Relaxed structures from a DFT study of HfBr4 adsorbed on α-cristobalite SiO2(101) with 2.4 OSiMe3 and 2.4 OH per nm²

They can include metastable forms and reference structures, such as a clean host or a free molecule. Learned potentials proposed many of the starting structures, and made any amorphous part.

A slab (Br4C12H48HfO64Si36), relaxed in r2SCAN+rVV10 with the first 40 atoms held:
165
Lattice="12.8567 0 0 -2.0524 12.6918 0 0 0 33" pbc="T T F"
H 7.08 2.814 5
H 3.353 5.987 5
H -0.375 9.16 5
H 8.755 12.333 5
H 1.73 0.184 5.474
H 10.859 3.357 5.474
H 7.132 6.53 5.474
H 3.405 9.703 5.474
O 5.86 1.102 6.332
O 2.133 4.275 6.332
O 11.262 7.448 6.332
O 7.535 10.621 6.332
Si 6.589 2.542 6.355
Si 2.862 5.715 6.355
Si -0.866 8.888 6.355
Si 8.264 12.061 6.355
Si 2.254 0.294 6.843
O 9.267 0.518 6.773
Si 11.383 3.467 6.843
O 5.539 3.691 6.773
Si 7.656 6.64 6.843
O 1.812 6.864 6.773
Si 3.929 9.813 6.843
O 10.941 10.037 6.773
O 0 2.816 6.898
O 9.129 5.989 6.898
O 5.402 9.162 6.898
O 1.675 12.335 6.898
Si 5.232 0.017 7.345
O 2.383 1.84 7.29
Si 1.505 3.19 7.345
O 11.512 5.013 7.29
Si 10.634 6.363 7.345
O 7.785 8.186 7.29
Si 6.907 9.536 7.345
O 4.058 11.358 7.29
O 7.806 2.577 7.414
O 4.078 5.75 7.414
O 0.351 8.923 7.414
O 9.48 12.096 7.414
Si 9.103 1.721 7.832
Si 1.651 8.069 7.835
Si 10.779 11.24 7.838
O 10.41 2.67 7.864
Si 5.375 4.888 7.85
O 6.677 5.848 7.867
O 2.958 9.017 7.864
O -0.772 12.19 7.863
O 5.284 0.646 8.833
O 1.558 3.81 8.843
O 10.656 6.977 8.848
O 6.897 10.128 8.869
O 8.884 1.091 9.293
O 5.184 4.29 9.339
O 1.462 7.459 9.31
O 10.582 10.628 9.312
O 0.591 1.787 10.174
O 9.607 5.002 10.182
O 2.346 11.305 10.224
Si 4.962 0.126 10.328
Si 1.186 3.281 10.326
Si 10.273 6.466 10.338
O 5.998 8.178 10.363
Si 6.621 9.679 10.401
O 11.175 0.548 10.511
O 0.015 10.139 10.558
Si 9.679 1.114 10.693
O 7.383 3.7 10.71
O 3.684 6.937 10.678
Si -1.508 10.633 10.732
Si 5.868 4.241 10.804
Si 2.151 7.461 10.764
O 3.823 1.057 10.991
O 0.062 4.228 10.996
O 9.196 7.45 11.037
O 6.296 0.2 11.227
Si 12.619 0.829 11.183
Si 8.889 3.995 11.232
Si 1.47 10.377 11.227
O 5.535 10.61 11.174
O 9.737 2.619 11.276
O 2.472 3.29 11.292
O 11.579 6.453 11.279
Si 5.16 7.152 11.269
O 7.977 9.733 11.268
O 5.913 5.748 11.431
O 2.207 8.948 11.395
O -1.505 12.122 11.37
O 8.898 0.149 11.706
O 1.306 6.47 11.691
O 10.579 9.61 11.702
O 5.023 3.277 11.769
Si 3.672 2.395 11.9
Si -0.04 5.595 11.864
Si 9.176 8.829 11.884
Si 5.447 12.063 11.913
O 12.491 1.482 12.659
H 12.187 2.393 12.741
O 8.942 4.578 12.732
O 1.387 11.027 12.704
O 5.069 7.824 12.808
H 4.716 8.733 12.808
H 1.05 11.924 12.795
H 8.31 5.239 13.039
H 7.367 2.305 13.176
O 3.389 1.94 13.402
O -0.237 5.22 13.411
H -0.887 8.283 13.549
O 8.959 8.553 13.452
O 5.23 11.935 13.498
H 9.453 11.655 13.625
H 5.796 1.97 13.894
Br 3.204 5.326 13.899
H 0.805 7.974 13.947
H 9.893 0.954 14.098
C 6.863 2.006 14.098
H 10.907 10.785 14.12
C -0.218 7.9 14.325
H 6.538 10.205 14.417
C 9.896 11.062 14.428
H 9.799 6.361 14.566
Si 7.549 0.39 14.7
H 1.038 3.348 14.724
H 7.038 2.801 14.828
Si -0.598 6.128 14.776
Si 8.928 9.519 14.815
H -0.038 12.094 14.774
H 0.444 1.694 14.883
Br 6.917 6.082 14.891
Hf 4.601 7.04 14.929
Br 3.435 9.269 14.931
C 9.363 0.669 15.01
Si 2.902 1.712 14.98
H 10.283 4.711 14.951
H 1.704 12.04 15.056
C 1.197 2.398 15.236
C 10.483 5.763 15.166
H -0.277 8.573 15.183
C 7.143 9.821 15.239
H 9.98 11.71 15.304
C 0.786 12.572 15.31
H 7.822 12.504 15.443
H 6.72 8.872 15.585
H 9.457 1.502 15.714
H 4.3 3.555 15.92
H 1.468 5.548 16.113
H 7.05 10.515 16.076
H 3.592 12.363 16.131
H 5.07 1.989 16.172
C 4.112 2.506 16.151
H 10.263 5.942 16.219
H 10.691 8.406 16.217
C 4.67 12.474 16.249
H 1.038 2.565 16.304
C 0.392 5.612 16.264
C 9.649 8.701 16.318
H 0.601 12.417 16.378
H 9.067 7.83 16.62
H 5.063 11.505 16.56
H 0.042 4.655 16.653
H 0.215 6.362 17.041
H 6.898 0.492 17.063
H 9.59 9.434 17.13
H 3.693 2.464 17.161
Br 4.217 6.605 17.339

A slab (Br4C12H48HfO64Si36), relaxed in r2SCAN+rVV10 with the first 40 atoms held:
165
Lattice="12.8567 0 0 -2.0524 12.6918 0 0 0 33" pbc="T T F"
H 7.08 2.814 5
H 3.353 5.987 5
H -0.375 9.16 5
H 8.755 12.333 5
H 1.73 0.184 5.474
H 10.859 3.357 5.474
H 7.132 6.53 5.474
H 3.405 9.703 5.474
O 5.86 1.102 6.332
O 2.133 4.275 6.332
O 11.262 7.448 6.332
O 7.535 10.621 6.332
Si 6.589 2.542 6.355
Si 2.862 5.715 6.355
Si -0.866 8.888 6.355
Si 8.264 12.061 6.355
Si 2.254 0.294 6.843
O 9.267 0.518 6.773
Si 11.383 3.467 6.843
O 5.539 3.691 6.773
Si 7.656 6.64 6.843
O 1.812 6.864 6.773
Si 3.929 9.813 6.843
O 10.941 10.037 6.773
O 0 2.816 6.898
O 9.129 5.989 6.898
O 5.402 9.162 6.898
O 1.675 12.335 6.898
Si 5.232 0.017 7.345
O 2.383 1.84 7.29
Si 1.505 3.19 7.345
O 11.512 5.013 7.29
Si 10.634 6.363 7.345
O 7.785 8.186 7.29
Si 6.907 9.536 7.345
O 4.058 11.358 7.29
O 7.806 2.577 7.414
O 4.078 5.75 7.414
O 0.351 8.923 7.414
O 9.48 12.096 7.414
Si 9.105 1.722 7.833
Si 5.378 4.893 7.841
Si 1.647 8.067 7.831
Si 10.778 11.235 7.85
O 10.412 2.671 7.867
O 6.681 5.845 7.863
O 2.955 9.015 7.864
O -0.777 12.195 7.867
O 5.26 0.635 8.846
O 10.681 6.986 8.835
O 6.957 10.155 8.843
O 1.494 3.793 8.865
O 8.914 1.093 9.301
O 5.191 4.273 9.313
O 1.421 7.441 9.293
O 10.589 10.644 9.341
O 5.997 8.142 10.195
O 2.156 11.349 10.169
Si 4.868 0.124 10.333
O 0.565 1.854 10.341
O 9.765 4.993 10.253
Si 10.345 6.501 10.34
Si 6.586 9.639 10.332
Si 1.206 3.347 10.395
O 3.716 6.904 10.495
O 7.467 3.787 10.597
O 11.136 0.552 10.675
Si 9.609 1.098 10.75
Si 5.942 4.288 10.744
Si 2.221 7.465 10.69
O -0.069 10.053 10.713
Si -1.58 10.606 10.805
O 3.78 1.104 11.021
O 9.232 7.47 10.978
O 5.453 10.589 10.988
Si 8.931 4.02 11.239
O 0.123 4.277 11.174
O 11.688 6.562 11.231
Si 5.154 7.178 11.187
Si 1.439 10.347 11.225
O 6.164 0.118 11.288
Si 12.61 0.812 11.251
O 2.556 3.382 11.271
O 2.282 8.97 11.275
O 7.867 9.678 11.303
O 9.698 2.594 11.351
O 5.923 5.776 11.372
O -1.514 12.121 11.419
O 8.749 0.138 11.697
O 5.162 3.261 11.705
O 1.439 6.502 11.707
O 10.422 9.675 11.788
Si 3.761 2.478 11.875
Si 0.036 5.733 11.911
Si 9.072 8.784 11.912
Si 5.352 11.948 11.864
O 8.838 4.696 12.7
O 4.994 7.827 12.662
H 4.693 8.739 12.738
O 1.503 10.943 12.72
O 12.511 1.506 12.787
H 12.186 2.425 12.759
H 0.873 11.61 13.017
H -0.067 8.658 13.167
O 3.54 2.187 13.441
O 8.803 8.38 13.426
O 5.159 11.573 13.412
H 9.154 4.189 13.456
O -0.182 5.597 13.498
H 6.532 1.941 13.588
H 4.018 5.296 13.63
H 11.213 8.339 13.881
Br 8.587 11.723 13.935
H 8.232 1.615 13.953
H 5.468 4.434 14.145
H 2.461 7.234 14.121
C -0.576 8.365 14.088
C 7.214 1.551 14.349
H 1.093 3.808 14.356
C 4.449 4.702 14.439
H 7.54 5.755 14.608
H 2.328 12.677 14.583
Si 0.089 6.746 14.699
H 6.397 9.676 14.734
Si 3.485 3.153 14.803
H -0.394 9.161 14.816
Si 4.791 12.462 14.786
Hf 12.071 0.742 14.899
Br 10.857 2.982 14.914
H 5.83 8.008 14.85
Br -0.571 12.377 14.855
C 1.905 6.99 15.028
Si 8.29 8.073 14.975
H 2.827 11.032 14.969
H 9.24 5.777 15.082
H 7.17 2.212 15.218
C 1.682 3.425 15.189
C 6.566 8.718 15.228
C 3.019 12.086 15.182
H 4.518 5.347 15.317
C 8.268 6.236 15.263
H 1.283 2.454 15.508
H 2.382 6.133 15.498
H 2.007 7.839 15.711
H 1.545 4.099 16.035
H 10.469 8.495 16.116
H 9.489 9.96 16.084
H 6.863 11.917 16.134
H 5.231 2.044 16.225
H 11.028 6.087 16.151
C 9.451 8.875 16.192
H 2.803 12.266 16.235
C 4.185 2.331 16.314
H 7.986 6.034 16.3
C -0.746 6.166 16.255
H 6.393 8.858 16.298
C 5.785 11.95 16.273
H 3.606 1.452 16.601
H -0.377 5.19 16.573
H 5.456 10.98 16.646
H 4.109 3.057 17.129
H -0.543 6.88 17.058
H 5.578 12.686 17.058
H 9.094 8.659 17.203
Br 11.716 0.4 17.329

A slab (Br4C12H48HfO64Si36), relaxed in r2SCAN+rVV10 with the first 40 atoms held:
165
Lattice="12.8567 0 0 -2.0524 12.6918 0 0 0 33" pbc="T T F"
H 7.08 2.814 5
H 3.353 5.987 5
H -0.375 9.16 5
H 8.755 12.333 5
H 1.73 0.184 5.474
H 10.859 3.357 5.474
H 7.132 6.53 5.474
H 3.405 9.703 5.474
O 5.86 1.102 6.332
O 2.133 4.275 6.332
O 11.262 7.448 6.332
O 7.535 10.621 6.332
Si 6.589 2.542 6.355
Si 2.862 5.715 6.355
Si -0.866 8.888 6.355
Si 8.264 12.061 6.355
Si 2.254 0.294 6.843
O 9.267 0.518 6.773
Si 11.383 3.467 6.843
O 5.539 3.691 6.773
Si 7.656 6.64 6.843
O 1.812 6.864 6.773
Si 3.929 9.813 6.843
O 10.941 10.037 6.773
O 0 2.816 6.898
O 9.129 5.989 6.898
O 5.402 9.162 6.898
O 1.675 12.335 6.898
Si 5.232 0.017 7.345
O 2.383 1.84 7.29
Si 1.505 3.19 7.345
O 11.512 5.013 7.29
Si 10.634 6.363 7.345
O 7.785 8.186 7.29
Si 6.907 9.536 7.345
O 4.058 11.358 7.29
O 7.806 2.577 7.414
O 4.078 5.75 7.414
O 0.351 8.923 7.414
O 9.48 12.096 7.414
Si 9.106 1.722 7.836
Si 5.377 4.894 7.839
Si 1.648 8.067 7.832
O 10.413 2.671 7.865
O 6.682 5.844 7.863
O 2.955 9.015 7.864
Si 10.777 11.234 7.851
O -0.777 12.194 7.867
O 5.257 0.631 8.848
O 10.686 6.992 8.832
O 6.957 10.155 8.843
O 1.495 3.782 8.868
O 8.916 1.114 9.312
O 5.178 4.282 9.313
O 1.428 7.437 9.293
O 10.586 10.636 9.339
O 9.796 4.963 10.223
O 5.988 8.136 10.178
O 2.15 11.349 10.177
Si 4.869 0.121 10.337
Si 10.361 6.475 10.327
Si 6.584 9.63 10.327
O 0.592 1.835 10.363
Si 1.216 3.336 10.4
O 3.716 6.893 10.514
O 7.466 3.795 10.561
O 11.135 0.593 10.682
Si 5.942 4.287 10.734
Si 2.221 7.462 10.695
O -0.073 10.048 10.716
Si 9.602 1.118 10.767
Si -1.588 10.589 10.806
O 3.79 1.106 11.029
O 9.222 7.407 10.987
O 5.462 10.578 10.998
Si 8.921 4.035 11.227
O 0.13 4.269 11.168
O 11.693 6.549 11.229
Si 5.16 7.175 11.186
Si 1.435 10.344 11.231
O 6.172 0.108 11.283
Si 12.612 0.808 11.27
O 2.57 3.388 11.27
O 2.282 8.968 11.274
O 7.871 9.639 11.292
O 9.659 2.606 11.396
O 5.946 5.777 11.372
O -1.544 12.097 11.43
O 8.756 0.129 11.695
O 5.172 3.265 11.704
O 1.438 6.501 11.711
O 10.422 9.626 11.772
Si 3.769 2.482 11.881
Si 0.041 5.719 11.913
Si 9.071 8.743 11.899
Si 5.358 11.944 11.868
O 8.839 4.687 12.703
O 5.03 7.828 12.662
H 4.727 8.738 12.744
O 1.496 10.931 12.729
O 12.523 1.48 12.81
H 12.159 2.384 12.812
H 8.5 5.583 12.793
H 0.857 11.582 13.042
H -0.074 8.649 13.197
O 3.549 2.197 13.447
O 8.785 8.284 13.4
O 5.162 11.569 13.415
O -0.179 5.582 13.496
H 6.512 1.937 13.579
H 4.03 5.299 13.634
H 8.218 1.642 13.93
H 11.199 8.311 13.887
Br 8.599 11.675 13.907
H 5.482 4.432 14.138
H 2.438 7.256 14.139
C -0.593 8.343 14.108
C 7.206 1.556 14.334
H 1.11 3.831 14.396
C 4.468 4.706 14.44
H 2.333 12.668 14.586
Si 0.078 6.721 14.708
H 6.436 9.712 14.72
Si 3.503 3.158 14.813
H 7.381 5.76 14.765
H -0.428 9.132 14.847
Si 4.797 12.47 14.784
Hf 12.056 0.696 14.928
Br 10.862 2.912 14.92
H 5.831 8.061 14.869
Br -0.55 12.392 14.881
C 1.89 6.985 15.043
Si 8.289 8.06 14.976
H 2.842 11.027 14.978
H 9.119 5.687 15.058
H 7.162 2.223 15.198
C 1.708 3.44 15.219
C 6.588 8.759 15.227
C 3.029 12.083 15.186
H 4.543 5.353 15.317
C 8.206 6.229 15.306
H 1.299 2.476 15.54
H 2.384 6.128 15.494
H 1.98 7.823 15.742
H 9.71 9.888 15.911
H 1.594 4.115 16.069
H 11.013 5.994 16.112
C 9.502 8.845 16.15
H 6.876 11.915 16.116
H 5.258 2.043 16.221
C -0.767 6.106 16.245
H 10.45 8.312 16.183
H 2.813 12.266 16.239
C 4.214 2.335 16.317
H 6.426 8.921 16.296
C 5.8 11.968 16.269
H 8.012 6.076 16.372
H 3.633 1.46 16.61
H -0.377 5.136 16.555
H 5.461 11.01 16.663
H 7.669 0.029 17.044
H 4.147 3.062 17.133
H -0.602 6.812 17.063
H 9.074 8.819 17.156
Br 11.686 0.277 17.343

A slab (Br4C12H48HfO64Si36), relaxed in r2SCAN+rVV10 with the first 40 atoms held:
165
Lattice="12.8567 0 0 -2.0524 12.6918 0 0 0 33" pbc="T T F"
H 7.08 2.814 5
H 3.353 5.987 5
H -0.375 9.16 5
H 8.755 12.333 5
H 1.73 0.184 5.474
H 10.859 3.357 5.474
H 7.132 6.53 5.474
H 3.405 9.703 5.474
O 5.86 1.102 6.332
O 2.133 4.275 6.332
O 11.262 7.448 6.332
O 7.535 10.621 6.332
Si 6.589 2.542 6.355
Si 2.862 5.715 6.355
Si -0.866 8.888 6.355
Si 8.264 12.061 6.355
Si 2.254 0.294 6.843
O 9.267 0.518 6.773
Si 11.383 3.467 6.843
O 5.539 3.691 6.773
Si 7.656 6.64 6.843
O 1.812 6.864 6.773
Si 3.929 9.813 6.843
O 10.941 10.037 6.773
O 0 2.816 6.898
O 9.129 5.989 6.898
O 5.402 9.162 6.898
O 1.675 12.335 6.898
Si 5.232 0.017 7.345
O 2.383 1.84 7.29
Si 1.505 3.19 7.345
O 11.512 5.013 7.29
Si 10.634 6.363 7.345
O 7.785 8.186 7.29
Si 6.907 9.536 7.345
O 4.058 11.358 7.29
O 7.806 2.577 7.414
O 4.078 5.75 7.414
O 0.351 8.923 7.414
O 9.48 12.096 7.414
Si 9.104 1.724 7.831
Si 5.377 4.892 7.848
Si 1.648 8.068 7.84
O 10.411 2.671 7.866
O 6.681 5.845 7.866
O 2.957 9.015 7.866
Si 10.778 11.235 7.856
O -0.774 12.189 7.865
O 5.277 0.63 8.837
O 1.532 3.804 8.846
O 10.688 6.999 8.828
O 6.924 10.149 8.85
O 8.876 1.124 9.304
O 5.184 4.299 9.337
O 1.424 7.488 9.326
O 10.582 10.646 9.349
O 9.565 5.084 10.195
Si 4.815 0.204 10.322
O 0.47 1.895 10.286
Si 1.105 3.381 10.347
Si 10.225 6.558 10.308
O 5.824 8.249 10.264
Si 6.479 9.726 10.346
O 2.084 11.429 10.256
O 11.082 0.579 10.66
Si 9.59 1.176 10.745
O 3.6 6.93 10.708
O 7.354 3.771 10.777
Si 5.845 4.34 10.812
Si 2.107 7.535 10.785
O -0.133 10.099 10.814
Si -1.64 10.677 10.839
O 3.715 1.257 10.853
O -0.004 4.402 10.934
O 9.117 7.595 10.854
O 5.381 10.751 10.948
O 6.079 0.252 11.321
Si 12.539 0.897 11.29
O 9.688 2.69 11.311
O 2.376 3.446 11.339
Si 8.867 4.08 11.258
O 11.483 6.59 11.315
Si 5.075 7.241 11.286
Si 1.368 10.434 11.32
O 5.902 5.857 11.385
O 2.194 9.042 11.374
O 7.736 9.758 11.356
O -1.569 12.192 11.414
O 8.702 0.273 11.729
Si 3.611 2.53 11.844
O 4.961 3.419 11.794
O 1.228 6.621 11.77
O 10.313 9.763 11.817
Si -0.117 5.729 11.856
Si 8.976 8.854 11.864
Si 5.295 12.094 11.853
O 12.446 1.519 12.785
O 8.952 4.694 12.756
O 5.036 7.846 12.793
O 1.412 11.057 12.817
H 12.089 2.405 12.894
H 8.466 5.502 12.945
H 4.61 8.698 12.93
H 1.079 11.949 12.959
O 3.367 1.982 13.334
O 8.718 8.292 13.343
O -0.317 5.325 13.398
O 5.134 11.756 13.416
H 7.623 2.231 13.553
H -0.086 8.411 13.596
H 5.965 1.779 13.945
H 11.067 8.072 13.905
H 6.626 6.072 14.04
H 9.908 0.646 14.096
H 3.783 4.938 14.22
H 6.393 9.861 14.164
C 6.991 1.773 14.318
C -0.789 7.999 14.326
H 0.92 3.568 14.452
Si 7.587 0.05 14.711
H 5.194 4.003 14.709
H 2.137 6.768 14.702
Si -0.281 6.269 14.779
Si 7.961 8.036 14.796
C 9.436 0.126 14.931
Si 3.167 2.615 14.864
C 4.146 4.199 14.94
C 7.285 6.303 14.881
H 8.051 5.53 14.966
H 7.844 11.834 15.013
H 0.822 1.915 15.056
C 6.599 9.271 15.055
Br -1.786 11.708 15.123
H 7.039 2.417 15.2
C 1.353 2.862 15.162
H -0.744 8.646 15.206
H 5.671 8.776 15.348
C 1.444 6.401 15.464
H 10.437 5.306 15.569
H 9.676 0.68 15.844
H 6.666 6.235 15.78
H 3.372 0.386 15.911
H 4.099 4.658 15.93
H 1.834 5.463 15.855
H 6.878 9.961 15.853
H 4.902 1.263 16.003
C 11.45 5.388 15.97
H 9.69 9.261 16.006
H 3.652 11.774 15.988
C 3.822 1.37 16.075
H 11.821 4.373 16.129
H 10.011 7.536 16.15
C 9.221 8.282 16.144
H 1.177 3.239 16.173
C 4.692 12.021 16.206
H 1.441 7.13 16.279
H 5.187 11.109 16.54
H 11.4 5.881 16.944
H 6.754 0.037 17.039
H 3.584 1.673 17.097
H 8.731 8.274 17.12
Hf 10.853 11.512 17.551
Br -0.685 9.603 18.341
Br 8.512 11.34 18.27
Br 0.935 0.856 18.576

A slab (C12H48O64Si36), relaxed in r2SCAN+rVV10 with the first 40 atoms held:
160
Lattice="12.8567 0 0 -2.0524 12.6918 0 0 0 29" pbc="T T F"
H 7.08 2.814 5
H 3.353 5.987 5
H -0.375 9.16 5
H 8.755 12.333 5
H 1.73 0.184 5.474
H 10.859 3.357 5.474
H 7.132 6.53 5.474
H 3.405 9.703 5.474
O 5.86 1.102 6.332
O 2.133 4.275 6.332
O 11.262 7.448 6.332
O 7.535 10.621 6.332
Si 6.589 2.542 6.355
Si 2.862 5.715 6.355
Si -0.866 8.888 6.355
Si 8.264 12.061 6.355
Si 2.254 0.294 6.843
O 9.267 0.518 6.773
Si 11.383 3.467 6.843
O 5.539 3.691 6.773
Si 7.656 6.64 6.843
O 1.812 6.864 6.773
Si 3.929 9.813 6.843
O 10.941 10.037 6.773
O 0 2.816 6.898
O 9.129 5.989 6.898
O 5.402 9.162 6.898
O 1.675 12.335 6.898
Si 5.232 0.017 7.345
O 2.383 1.84 7.29
Si 1.505 3.19 7.345
O 11.512 5.013 7.29
Si 10.634 6.363 7.345
O 7.785 8.186 7.29
Si 6.907 9.536 7.345
O 4.058 11.358 7.29
O 7.806 2.577 7.414
O 4.078 5.75 7.414
O 0.351 8.923 7.414
O 9.48 12.096 7.414
Si 9.104 1.722 7.835
Si 5.376 4.891 7.847
Si 1.648 8.069 7.839
O 10.41 2.671 7.866
O 6.682 5.844 7.866
O 2.957 9.015 7.865
Si 10.778 11.235 7.854
O -0.774 12.19 7.865
O 5.281 0.636 8.836
O 10.676 7 8.828
O 6.937 10.15 8.846
O 1.518 3.802 8.851
O 8.882 1.124 9.312
O 5.179 4.295 9.334
O 1.429 7.485 9.323
O 10.587 10.638 9.344
O 9.638 5.051 10.221
O 2.144 11.39 10.23
Si 4.854 0.173 10.321
O 0.51 1.874 10.302
Si 10.267 6.539 10.318
O 5.907 8.205 10.259
Si 6.525 9.696 10.341
Si 1.138 3.361 10.361
O 11.105 0.584 10.642
O 3.647 6.942 10.648
O 7.385 3.775 10.713
Si 9.604 1.155 10.752
Si 5.869 4.316 10.796
Si 2.147 7.519 10.767
O -0.1 10.1 10.773
Si -1.612 10.662 10.825
O 3.744 1.19 10.9
O 9.153 7.541 10.915
O 0.038 4.356 11.011
O 5.411 10.695 10.955
O 6.134 0.219 11.3
Si 12.559 0.877 11.292
O 9.677 2.66 11.347
O 2.442 3.421 11.311
Si 8.881 4.062 11.258
O 11.563 6.591 11.274
Si 5.112 7.22 11.269
O 7.797 9.747 11.329
Si 1.399 10.417 11.296
O 5.906 5.82 11.401
O 2.209 9.018 11.379
O -1.554 12.171 11.41
O 8.746 0.216 11.732
Si 3.656 2.497 11.848
O 5.024 3.356 11.775
O 1.308 6.571 11.755
O 10.366 9.728 11.805
Si 5.332 12.045 11.849
Si -0.065 5.727 11.869
Si 9.017 8.84 11.877
O 12.454 1.483 12.793
O 8.905 4.678 12.758
O 5.043 7.833 12.77
O 1.434 11.061 12.785
H 12.078 2.361 12.904
H 8.471 5.522 12.909
H 4.67 8.712 12.886
H 1.081 11.948 12.907
O 3.402 1.994 13.353
O -0.296 5.421 13.43
O 8.737 8.333 13.369
H 0.039 8.504 13.413
O 5.148 11.681 13.402
H 7.673 2.116 13.641
H 11.209 8.23 13.847
H 5.983 1.721 13.959
H 3.903 4.961 14.158
C -0.624 8.162 14.212
H 9.896 0.301 14.304
C 6.992 1.671 14.371
H 0.95 3.636 14.398
H 6.412 9.87 14.36
H 6.914 6.035 14.46
H 2.295 6.827 14.498
H 5.271 3.981 14.684
Si -0.137 6.448 14.743
Si 5.447 12.612 14.759
Si 3.199 2.677 14.861
C 4.23 4.229 14.901
Si 8.121 8.14 14.895
H 0.854 2 15.049
H -0.514 8.87 15.037
C 1.384 2.952 15.129
H 8.536 5.65 15.071
H 5.686 8.461 15.124
C 6.557 9.117 15.133
C 7.7 6.345 15.156
C 7.269 12.621 15.156
H 7.029 2.3 15.265
C 1.631 6.535 15.314
H 7.661 11.641 15.425
H 1.993 5.596 15.729
H 10.594 5.692 15.768
H 3.387 11.768 15.81
H 4.198 4.717 15.878
H 9.686 9.767 15.899
H 3.331 0.479 15.984
H 9.509 0.605 15.995
H 4.864 1.341 16.141
C 3.783 1.462 16.139
H 1.2 3.359 16.127
C 11.641 5.72 16.072
H 1.714 7.299 16.093
H 10.292 8.127 16.13
C 9.391 8.737 16.118
H 6.589 9.628 16.098
C 4.431 11.848 16.116
H 7.282 6.232 16.161
H 11.952 4.692 16.276
H 4.785 10.843 16.344
H 11.71 6.284 17.005
H 4.47 12.437 17.036
H 3.483 1.805 17.133
H 8.962 8.722 17.124
